Relaxed structures: amorphous Hf69Zr14Ta12La5 oxide

A learned potential made each cell by melting and quenching, and DFT then relaxed it at 0 K.

A cell of the glass, with its volume free (Hf23La2O69Ta4Zr5), relaxed in r2SCAN+rVV10:
103
Lattice="11.022 0 0 0 11.022 0 0 0 11.022" pbc="T T T"
O 3.74 4.709 0.026
O 6.471 6.468 0.039
O 2.46 10.677 0.237
O 5.261 0.094 0.448
O 0.657 8.764 0.439
O 0.505 4.762 0.463
O 9.349 3.368 0.704
Hf 9.571 8.291 0.718
O 7.568 8.696 0.797
O 9.658 10.395 0.809
Hf 7.094 10.538 1.289
O 3.897 7.907 1.374
Hf 0.605 10.731 1.436
Zr 2.027 7.695 1.743
Hf 3.744 0.124 1.838
Hf 3.89 4.1 1.92
O 10.471 6.828 1.918
O 1.965 1.317 1.993
Hf 10.196 4.745 1.964
O 8.168 5.127 2.007
O 4.492 2.13 2.228
O 2.523 5.698 2.386
O 5.33 5.212 2.463
O 2.14 9.654 2.525
O 5.492 10.18 2.694
O 7.989 0.318 2.832
O 9.951 9.078 2.833
O 0.055 0.298 3.394
O 10.643 3.262 3.372
Hf 1.111 2.066 3.613
O 2.783 3.492 3.701
Hf 6.946 5.205 3.704
O 10.97 5.53 3.941
Hf 10.204 7.459 3.942
O 3.671 0.258 3.996
O 8.263 6.901 4.037
O 1.408 7.585 4.061
Hf 9.161 10.6 4.168
Hf 4.569 2.161 4.327
Hf 2.091 5.601 4.348
O 5.972 3.513 4.414
O 5.645 8.227 4.644
Ta 5.499 10.083 4.61
O 8.432 4.095 4.682
La 1.974 9.851 4.966
O 7.394 9.847 5.096
O 5.928 0.938 5.2
Ta 10.143 4.341 5.362
O 9.22 1.049 5.464
O 1.21 1.574 5.531
O 9.592 8.684 5.479
O 3.507 5.956 5.603
O 6.546 5.977 5.599
O 1.226 4.281 5.733
Hf 7.44 7.831 5.706
O 4.143 9.797 6.107
O 3.723 2.385 6.163
La 7.259 2.561 6.349
O 9.85 5.86 6.395
O 0.327 10.215 6.459
O 10.099 3.067 6.688
Ta 2.142 2.967 6.827
Hf 4.976 6.014 6.925
Hf 10.533 1.038 7.011
O 5.53 4.152 7.197
O 5.857 7.879 7.305
O 8.433 7.749 7.598
Hf 10.034 9.04 7.594
O 9.087 10.773 7.803
O 1.384 1.648 7.978
O 2.996 7.895 8.017
Ta 4.433 9.193 7.955
O 2.899 4.01 8.225
O 5.867 10.452 8.275
O 6.44 2.279 8.491
Zr 9.589 5.898 8.512
O 0.173 7.593 8.503
O 0.3 4.736 8.806
O 7.434 5.863 8.829
O 3.044 10.284 8.811
O 9.909 1.772 8.862
O 4.572 5.801 8.962
Hf 4.956 3.704 9.08
O 0.356 10.216 9.097
O 9.003 4.15 9.37
Hf 1.644 8.668 9.421
Zr 7.268 7.758 9.515
Hf 5.854 0.807 9.628
O 4.037 1.843 9.601
O 5.199 8.373 9.747
O 9.044 9.035 9.688
Hf 2.141 1.021 9.793
Hf 9.549 0.051 9.892
Zr 1.937 4.979 9.931
Hf 10.614 3.129 10.201
O 1.721 2.957 10.303
O 9.135 6.662 10.494
O 7.638 0.494 10.566
O 2.3 6.99 10.583
O 6.169 3.637 10.703
Hf 4.562 6.793 10.841
O 0.19 1.088 10.906
Zr 7.731 4.783 10.893

A cell of the glass, with its volume free (Hf23La2O69Ta4Zr5), relaxed in r2SCAN+rVV10:
103
Lattice="10.8887 0 0 0 10.8887 0 0 0 10.8887" pbc="T T T"
O 6.065 2.075 0.043
Hf 1.803 3.687 0.09
O 1.037 7.715 0.065
O 3.633 0.633 0.42
O 4.479 5.569 0.503
O 9.376 6.454 0.475
O 0.965 1.928 0.6
Hf 2.925 7.006 0.609
O 8.593 8.982 0.579
O 8.976 1.214 0.673
O 0.079 4.619 0.662
O 6.158 7.761 0.835
O 3.39 8.887 1.224
O 7.651 3.819 1.295
Hf 5.292 9.413 1.498
O 6.792 0.048 1.648
Hf 6.219 5.715 1.733
O 1.118 10.772 1.704
Ta 10.421 1.375 1.84
O 2.875 3.414 1.852
Hf 2.773 1.358 2.04
Hf 9.393 4.791 2.035
Hf 6.368 2.25 2.084
Hf 9.49 7.827 2.126
O 2.509 6.228 2.375
O 7.96 6.338 2.419
O 5.463 4.009 2.597
O 10.088 3.017 2.685
O 0.435 8.446 2.877
O 4.683 1.587 2.994
O 10.414 6.155 3.08
O 9.887 0.047 3.166
O 5.015 6.411 3.209
O 1.087 1.673 3.428
O 7.721 1.68 3.427
Hf 3.694 4.777 3.42
O 5.793 9.379 3.481
Zr 7.69 10.362 3.488
O 8.543 8.644 3.582
O 2.941 0.104 3.665
Zr 1.029 10.204 3.729
O 1.492 4.532 3.91
Hf 1.278 6.838 3.861
O 8.269 4.338 4.168
O 2.219 8.693 4.728
Ta 0.873 3.036 4.772
Zr 4.078 1.372 5.029
O 3.044 6.176 5.004
O 4.065 3.583 5.051
La 5.125 7.761 5.13
O 7.622 0.001 5.411
Hf 8.036 2.07 5.38
O 10.058 2.84 5.541
O 5.981 2.009 5.592
Ta 7.921 5.276 5.711
O 0.529 6.922 5.741
O 2.196 2.022 5.751
O 8.241 7.118 5.823
O 0.74 10.495 5.792
O 5.995 5.495 5.923
O 3.788 10.542 6.111
O 1.199 4.197 6.539
Ta 2.359 9.491 6.521
O 7.527 3.587 6.729
Hf 5.396 3.655 6.715
O 9.505 5.182 6.908
Hf 2.149 6.082 6.862
Hf 9.894 7.29 7.047
O 3.307 7.892 7.048
O 5.99 9.247 6.957
O 9.394 9.272 7.04
O 8.984 1.254 7.061
Hf 7.634 10.347 7.408
O 4.197 2.078 7.472
Hf 10.566 0.01 7.633
Hf 10.147 3.359 7.712
O 3.601 4.861 7.741
Hf 2.355 2.941 7.774
O 0.674 1.769 7.92
O 0.794 6.785 8.179
O 1.256 9.703 8.158
O 6.682 0.738 8.734
O 6.129 6.983 8.702
O 5.757 3.906 8.783
Zr 5.204 8.886 8.807
O 3.74 10.419 8.813
O 0.696 4.051 9.02
O 9.298 6.921 8.953
O 7.396 9.093 9.132
O 9.397 10.764 9.25
O 8.977 3.39 9.269
Hf 4.81 5.688 9.412
Hf 4.69 1.16 9.535
O 3.068 2.639 9.678
O 3.847 7.576 9.683
Hf 0.139 6.133 10.033
Zr 7.276 3.548 10.111
Hf 7.794 7.38 10.206
O 2.235 5.537 10.253
O 6.855 5.515 10.514
La 1.897 9.977 10.468
O 5.646 10.147 10.478
Hf 7.804 10.692 10.545

A cell of the glass, with its volume free (Hf23O66Ta4Zr5), relaxed in r2SCAN+rVV10:
98
Lattice="10.6701 0 0 0 10.6701 0 0 0 10.6701" pbc="T T T"
Hf 6.761 2.456 0.104
O 2.536 3.652 0.066
Hf 3.199 5.608 0.117
O 3.034 7.84 0.406
O 0.297 7.86 0.437
Ta 6.299 9.799 0.446
Hf 9.08 4.723 0.466
O 8.729 2.7 0.715
O 7.371 0.607 0.818
O 7.798 8.609 0.798
O 0.678 2.041 0.862
O 5.004 5.868 0.972
O 10.056 10.213 1.003
O 7.108 4.565 1.106
O 4.626 10.611 1.139
O 5.66 8.363 1.685
Hf 9.62 1.257 1.779
O 10.49 4.423 1.826
O 2.24 5.419 1.838
O 8.9 6.36 1.935
Ta 3.721 8.797 1.955
O 5.904 2.551 2.105
Hf 1.562 3.378 2.165
Hf 0.272 8.922 2.306
O 2.127 9.754 2.324
Ta 5.73 4.549 2.552
Hf 7.415 7.701 2.731
Hf 4.697 1.178 2.906
O 2.849 1.827 2.946
O 9.082 8.735 3.105
O 0.797 7.173 3.308
O 3.682 7.516 3.3
O 0.131 2.112 3.423
O 3.951 4.502 3.38
O 8.415 0.94 3.475
Hf 10.035 5.661 3.516
O 6.458 6.055 3.451
O 4.548 9.916 3.474
Zr 2.443 6.075 3.841
O 1.146 4.447 3.972
O 0.127 10.218 3.959
O 8.68 4.256 4.126
O 6.802 9.034 4.22
O 6.139 3.809 4.344
Zr 1.608 0.748 4.542
O 8.712 6.697 4.699
Hf 8.665 9.87 4.732
O 5.368 1.189 4.834
Zr 9.037 2.41 4.795
Ta 5.097 9.873 5.342
O 2.626 2.756 5.425
O 3.072 10.16 5.421
Hf 4.442 3.838 5.455
Hf 7.37 5.264 5.557
O 0.464 5.98 5.796
O 3.07 5.471 5.863
O 9.156 0.765 5.966
Hf 1.359 4.109 6.232
O 7.558 2.953 6.334
O 10.313 3.128 6.273
O 9.692 8.961 6.263
O 5.489 5.401 6.356
O 5.048 8.204 6.36
O 6.915 10.193 6.397
O 1.05 0.551 6.46
Hf 9.661 6.958 6.721
O 7.586 7.156 6.813
O 8.782 5.076 7.057
O 4.668 0.105 7.159
O 4.846 2.862 7.156
Hf 6.33 1.408 7.27
Hf 4.065 6.619 7.525
Hf 2.627 10.497 7.513
Hf 6.666 8.579 7.74
Zr 9.82 10.619 7.709
O 2.99 8.494 7.91
Hf 8.971 3.215 7.986
O 2.061 3.682 8.065
O 8.056 1.318 8.323
O 10.413 1.73 8.508
O 10.47 7.298 8.583
O 8.507 9.195 8.703
O 0.889 9.846 8.674
O 5.646 7.081 8.768
O 4.439 5.005 8.87
O 2.687 1.337 8.98
Hf 4.027 2.924 9.013
O 2.443 6.294 8.989
O 5.649 1.641 9.227
O 7.444 3.862 9.327
Zr 1.56 8.049 9.396
O 5.894 9.586 9.373
O 10.218 4.11 9.517
Hf 1.069 2.645 9.603
Hf 6.201 5.428 9.932
O 8.152 6.304 9.996
Hf 9.192 7.983 10.157
O 5.088 3.604 10.643

A cell of the glass, with its volume free (Hf23La2O67Ta4Zr4), relaxed in r2SCAN+rVV10:
100
Lattice="10.8069 0 0 0 10.8069 0 0 0 10.8069" pbc="T T T"
Hf 2.654 1.155 0.009
O 4.742 8.602 0.035
O 7.51 6.472 0.143
O 7.611 8.996 0.067
Ta 8.936 10.721 0.147
O 9.353 4.377 0.647
O 3.697 2.967 0.829
O 9.238 1.709 0.895
O 1.034 4.298 0.91
O 4.034 6.43 0.999
O 6.994 0.231 1.121
Ta 2.876 4.842 1.052
Ta 10.651 5.84 1.263
Hf 7.416 4.762 1.375
O 9.635 9.814 1.58
O 3.809 10.631 1.615
O 1.503 1.142 1.7
O 1.618 6.591 1.843
Hf 5.461 1.403 1.892
O 6.524 3.02 2.044
Hf 3.927 8.372 2.125
O 9.321 6.492 2.449
La 7.941 8.404 2.402
O 6.471 6.165 2.452
La 10.702 2.586 2.788
O 3.064 4.481 2.924
O 5.598 8.925 2.981
O 8.406 4.132 3.07
Zr 2.541 0.428 3.257
O 4.068 1.877 3.302
O 0.363 4.866 3.331
O 2.582 9.119 3.451
O 3.833 6.915 3.622
O 6.388 0.855 3.72
O 9.128 1.169 3.84
Hf 7.627 2.498 4.033
Hf 1.846 6.194 3.959
O 1.819 2.294 4.254
Hf 5.641 6.273 4.251
Hf 9.469 5.386 4.431
Ta 3.39 3.28 4.483
O 5.436 4.169 4.545
O 0.913 10.662 4.502
O 8.103 9.549 4.611
O 10.773 6.988 4.742
O 7.678 6.203 4.916
Hf 6.01 9.959 4.862
O 9.537 3.362 4.983
Hf 9.773 10.536 5.122
O 3.874 10.574 5.238
O 2.761 4.927 5.362
O 6.044 8.045 5.452
O 2.063 7.326 5.721
Hf 2.207 9.364 5.669
O 7.25 2.604 6.003
O 4.141 2.46 6.063
O 5.249 5.949 6.308
O 9.975 5.344 6.453
O 0.113 9.258 6.502
O 6.094 0.111 6.638
O 9.317 0.756 6.743
Hf 5.737 3.917 6.656
Zr 7.193 6.862 6.876
Hf 0.215 7.047 6.878
O 0.908 2.721 6.981
Zr 9.869 3.391 6.999
O 3.656 8.442 7.034
Hf 3.407 6.317 7.072
Hf 4.115 0.77 7.214
O 2.251 10.64 7.331
O 7.234 4.984 7.495
Hf 7.524 1.253 7.633
O 9.073 7.45 7.637
O 1.602 5.668 7.671
O 4.104 4.345 7.884
O 5.825 2.356 8.172
Hf 1.826 3.707 8.448
O 1.292 8.238 8.455
Hf 0.445 10.144 8.496
O 8.677 2.67 8.589
O 3.243 1.972 8.792
O 10.696 4.219 8.837
O 6.623 7.569 8.756
O 4.612 10.312 8.777
Hf 3.236 8.805 8.944
O 3.952 6.882 8.99
O 7.52 0.121 9.269
O 10.22 0.774 9.61
O 9.769 9.297 9.624
Hf 4.692 3.225 9.678
Zr 8.642 7.635 9.653
O 1.995 10.258 9.939
O 3.034 4.573 9.986
O 1.241 2.411 10.07
Hf 10.05 2.804 10.13
Hf 5.511 6.654 10.287
Hf 5.958 10.23 10.316
O 5.03 1.279 10.622
O 5.854 4.617 10.6
O 10.313 6.819 10.562

A cell of the glass, with its volume free (Hf22La2O67Ta4Zr5), relaxed in r2SCAN+rVV10:
100
Lattice="10.8416 0 0 0 10.8416 0 0 0 10.8416" pbc="T T T"
O 6.969 6.306 0.013
O 9.942 2.811 0.068
O 3.464 10.428 0.611
O 2.063 4.159 0.762
O 4.355 8.107 0.947
O 4.981 3.028 1.022
O 7.127 8.596 1.138
Hf 1.447 10.762 1.153
O 8.027 0.438 1.304
La 9.043 5.074 1.29
Hf 6.489 1.694 1.36
O 4.319 5.414 1.421
O 10.311 10.215 1.454
Zr 2.054 6.052 1.599
Hf 5.889 6.836 1.645
O 8.01 2.925 1.913
O 0.863 1.634 2.019
Hf 9.59 1.632 1.996
O 0.247 5.829 2.055
Zr 8.626 9.483 2.367
Hf 4.285 9.707 2.413
O 5.512 0.415 2.605
O 9.216 7.596 2.579
Hf 4.078 3.818 2.774
O 7.25 5.936 2.822
O 2.204 9.707 2.757
O 3.319 1.916 3.111
O 5.413 8.157 3.237
O 2.864 6.965 3.341
O 2.199 4.266 3.515
O 9.064 0.346 3.576
O 10.234 2.858 3.591
O 5.632 2.953 3.669
Hf 1.464 2.371 3.944
O 4.705 5.242 4.234
Hf 8.493 6.882 4.303
O 8.062 9.021 4.501
O 3.915 10.208 4.491
Hf 4.68 1.317 4.604
O 0.856 0.446 4.717
O 9.849 5.418 4.711
Hf 4.533 7.231 4.725
O 0.424 8.363 4.654
Ta 1.791 9.564 4.701
O 7.731 3.698 4.95
La 1.288 6.092 4.984
O 6.645 0.785 5.138
Ta 8.288 0.072 5.315
Ta 6.075 4.33 5.334
O 6.627 6.524 5.329
Hf 9.64 3.487 5.442
O 2.88 1.877 5.605
O 2.88 8.049 5.681
O 0.779 3.137 5.87
O 9.476 1.417 6.022
O 5.053 2.85 6.075
O 5.324 8.476 6.194
O 8.968 7.286 6.383
O 2.104 10.263 6.544
O 3.131 5.127 6.666
Hf 0.789 1.06 6.857
Hf 7.141 8.051 6.876
O 7.885 9.962 6.992
Hf 3.333 3.148 7.201
O 6.162 4.778 7.16
Hf 3.811 9.443 7.178
O 9.118 4.342 7.399
O 0.763 6.402 7.518
O 5.092 0.221 7.708
O 10.697 10.428 7.837
Hf 9.697 6.303 8.069
O 2.283 1.657 8.182
O 8.024 1.787 8.376
O 10.712 2.432 8.396
Hf 2.528 6.039 8.39
O 7.553 6.716 8.419
O 3.516 7.792 8.376
Hf 6.967 0.147 8.644
O 6.352 8.88 8.774
O 4.558 2.891 8.881
O 2.229 4.102 8.985
O 3.114 10.085 8.983
Ta 9.069 3.226 9.058
Zr 6.389 5.119 9.068
O 4.496 5.526 9.435
O 9.645 7.865 9.47
Zr 4.017 0.925 9.558
Hf 10.436 9.845 9.64
O 9.683 5.09 9.722
O 8.433 10.097 9.831
O 7.392 3.702 10.016
Zr 1.067 2.649 10.086
Hf 7.678 8.158 10.063
O 0.594 0.669 10.281
O 5.946 0.798 10.331
Hf 3.087 8.541 10.286
O 2.232 6.651 10.425
Hf 3.773 3.981 10.559
O 1.214 9.051 10.731
O 2.851 2.007 10.762
